Relaxed surfaces of ZrAlRu6C2 (P4/mmm)

Miller indices refer to the conventional cell with roughly a = 5.7 Å, c = 4.0 Å. A slab's termination, or an adsorbate's site, needn't be the most stable one. Unless it was free, the lattice is the bulk crystal's, which may come from another functional.

A (110) slab (2 Al, 4 C, 12 Ru and 2 Zr atoms), relaxed in RPBE with the first 10 atoms held:
20
Lattice="4.0705 0 0 0 8.1437 0 0 0 21.1252" pbc="T T F"
Zr 0 0 9.553
Ru 2.035 2.053 9.553
Al 0 4.072 9.553
Ru 2.035 6.09 9.553
Ru 2.035 0 11.607
Ru 0 2.036 11.589
C 2.035 2.036 11.589
Ru 2.035 4.072 11.572
Ru 0 6.108 11.589
C 2.035 6.108 11.589
C 2.035 2.046 7.447
C 2.035 6.098 7.447
Ru 2.035 0 7.647
Ru 0 2.081 7.664
Ru 2.035 4.072 7.703
Ru 0 6.063 7.664
Al 0 0 13.36
Ru 2.035 2.009 13.538
Zr 0 4.072 13.534
Ru 2.035 6.135 13.538

A (110) slab (2 Al, 4 C, 12 Ru and 2 Zr atoms), relaxed in RPBE with the first 10 atoms held:
20
Lattice="4.0705 0 0 0 8.1437 0 0 0 21.1252" pbc="T T F"
C 2.035 2.046 6.197
C 2.035 6.098 6.197
Ru 2.035 0 6.397
Ru 0 2.081 6.414
Ru 0 6.063 6.414
Ru 2.035 4.072 6.453
Zr 0 0 8.303
Ru 2.035 2.053 8.303
Al 0 4.072 8.303
Ru 2.035 6.09 8.303
Ru 2.035 0 10.324
C 2.035 2.033 10.374
Ru 0 2.091 10.375
Ru 0 6.053 10.375
C 2.035 6.11 10.374
Ru 2.035 4.072 10.47
Al 0 0 12.123
Ru 2.035 1.948 12.319
Ru 2.035 6.195 12.319
Zr 0 4.072 12.355

A (110) slab (2 Al, 4 C, 12 Ru and 2 Zr atoms), relaxed in RPBE with the first 10 atoms held:
20
Lattice="4.0705 0 0 0 8.1437 0 0 0 21.1252" pbc="T T F"
Ru 2.035 2.009 6.337
Zr 0 4.072 6.341
Ru 2.035 6.135 6.337
Al 0 0 6.515
Ru 2.035 0 8.269
Ru 0 2.036 8.286
C 2.035 2.036 8.286
Ru 2.035 4.072 8.303
Ru 0 6.108 8.286
C 2.035 6.108 8.286
Ru 2.035 2.053 10.34
Ru 2.035 6.091 10.34
Zr 0 0 10.424
Al 0 4.072 10.376
Ru 0 2.087 12.242
Ru 2.035 4.072 12.192
Ru 0 6.057 12.242
Ru 2.035 0 12.269
C 2.035 2.049 12.452
C 2.035 6.094 12.452

A (110) slab with N added as an adsorbate (4 Al, 8 C, 1 N, 24 Ru and 4 Zr atoms), relaxed in RPBE with the first 20 atoms held:
41
Lattice="8.1409 0 0 0 8.1437 0 0 0 21.1252" pbc="T T F"
C 2.035 2.046 6.197
C 6.106 2.046 6.197
C 2.035 6.098 6.197
C 6.106 6.098 6.197
Ru 2.035 0 6.397
Ru 6.106 0 6.397
Ru 0 2.081 6.414
Ru 4.07 2.081 6.414
Ru 0 6.063 6.414
Ru 4.07 6.063 6.414
Ru 2.035 4.072 6.453
Ru 6.106 4.072 6.453
Zr 0 0 8.303
Zr 4.07 0 8.303
Ru 2.035 2.053 8.303
Ru 6.106 2.053 8.303
Al 0 4.072 8.303
Al 4.07 4.072 8.303
Ru 2.035 6.09 8.303
Ru 6.106 6.09 8.303
Ru 6.106 0.001 10.294
Ru 2.036 4.073 10.339
Ru 2.036 0.001 10.432
C 2.036 2.028 10.352
C 6.107 2.044 10.389
Ru -0.001 2.066 10.381
Ru 4.073 2.066 10.378
Ru 6.107 4.072 10.398
Ru 0 6.079 10.378
C 2.036 6.118 10.352
Ru 4.073 6.08 10.381
C 6.107 6.101 10.389
Al 8.127 0.005 12.108
Al 4.084 8.14 12.109
Ru 6.104 1.882 12.329
Ru 2.039 2.189 12.313
Ru 2.035 5.957 12.312
Ru 6.109 6.262 12.328
Zr 4.081 4.074 12.439
Zr 8.136 4.071 12.441
N 2.039 4.073 13.27

A (110) slab with N added as an adsorbate (4 Al, 8 C, 1 N, 24 Ru and 4 Zr atoms), relaxed in RPBE with the first 20 atoms held:
41
Lattice="8.1409 0 0 0 8.1437 0 0 0 21.1252" pbc="T T F"
C 2.035 2.046 6.197
C 6.106 2.046 6.197
C 2.035 6.098 6.197
C 6.106 6.098 6.197
Ru 2.035 0 6.397
Ru 6.106 0 6.397
Ru 0 2.081 6.414
Ru 4.07 2.081 6.414
Ru 0 6.063 6.414
Ru 4.07 6.063 6.414
Ru 2.035 4.072 6.453
Ru 6.106 4.072 6.453
Zr 0 0 8.303
Zr 4.07 0 8.303
Ru 2.035 2.053 8.303
Ru 6.106 2.053 8.303
Al 0 4.072 8.303
Al 4.07 4.072 8.303
Ru 2.035 6.09 8.303
Ru 6.106 6.09 8.303
Ru 2.012 0.004 10.33
Ru 6.129 0.004 10.33
Ru 0 2.112 10.275
C 2.039 2.037 10.361
C 6.102 2.037 10.361
Ru 0 6.046 10.366
Ru 4.071 6.042 10.385
C 2.037 6.103 10.382
C 6.104 6.103 10.382
Ru 4.07 2.065 10.457
Ru 2.061 4.065 10.526
Ru 6.08 4.065 10.526
Al 4.07 8.131 12.086
Al 0 7.987 12.175
Ru 1.777 1.907 12.34
Ru 6.364 1.907 12.34
Ru 2.063 6.213 12.333
Ru 6.078 6.213 12.333
Zr 4.071 4.056 12.396
Zr 0.001 4.193 12.436
N 0 1.932 13.124

A (001) slab (2 Al, 4 C, 12 Ru and 2 Zr atoms), relaxed in RPBE with the first 10 atoms held:
20
Lattice="5.7585 0 0 0 5.7585 0 0 0 21.1057" pbc="T T F"
Ru 2.879 0 6.337
Ru 0 2.879 6.337
Zr 0 0 6.379
Al 2.879 2.879 6.476
C 2.879 0 8.285
Ru 1.452 1.452 8.285
Ru 4.307 1.452 8.285
C 0 2.879 8.285
Ru 1.452 4.307 8.285
Ru 4.307 4.307 8.285
Ru 2.879 0 10.345
Ru 0 2.879 10.345
Zr 0 0 10.41
Al 2.879 2.879 10.417
Ru 1.444 1.444 12.237
Ru 4.315 1.444 12.237
Ru 1.444 4.315 12.237
Ru 4.315 4.315 12.237
C 2.879 0 12.452
C 0 2.879 12.452

A (001) slab (2 Al, 4 C, 12 Ru and 2 Zr atoms), relaxed in RPBE with the first 10 atoms held:
20
Lattice="5.7585 0 0 0 5.7585 0 0 0 21.1057" pbc="T T F"
C 2.879 0 6.18
C 0 2.879 6.18
Ru 1.442 1.442 6.401
Ru 4.316 1.442 6.401
Ru 1.442 4.316 6.401
Ru 4.316 4.316 6.401
Zr 0 0 8.285
Ru 2.879 0 8.285
Ru 0 2.879 8.285
Al 2.879 2.879 8.285
C 2.879 0 10.364
Ru 1.442 1.442 10.357
Ru 4.316 1.442 10.357
C 0 2.879 10.364
Ru 1.442 4.316 10.357
Ru 4.316 4.316 10.357
Al 2.879 2.879 12.154
Zr 0 0 12.262
Ru 2.879 0 12.307
Ru 0 2.879 12.307

A (001) slab with N added as an adsorbate (2 Al, 4 C, 1 N, 12 Ru and 2 Zr atoms), relaxed in RPBE with the first 10 atoms held:
21
Lattice="5.7585 0 0 0 5.7585 0 0 0 21.1057" pbc="T T F"
C 2.879 0 6.18
C 0 2.879 6.18
Ru 1.442 1.442 6.401
Ru 4.316 1.442 6.401
Ru 1.442 4.316 6.401
Ru 4.316 4.316 6.401
Zr 0 0 8.285
Ru 2.879 0 8.285
Ru 0 2.879 8.285
Al 2.879 2.879 8.285
C 2.887 0.005 10.344
Ru 1.462 1.462 10.263
C 0.005 2.887 10.344
Ru 4.315 1.473 10.411
Ru 1.473 4.315 10.411
Ru 4.348 4.348 10.426
Al 2.989 2.989 12.225
Ru 2.74 0.209 12.32
Ru 0.209 2.74 12.32
Zr 5.687 5.687 12.354
N 1.552 1.552 13.118
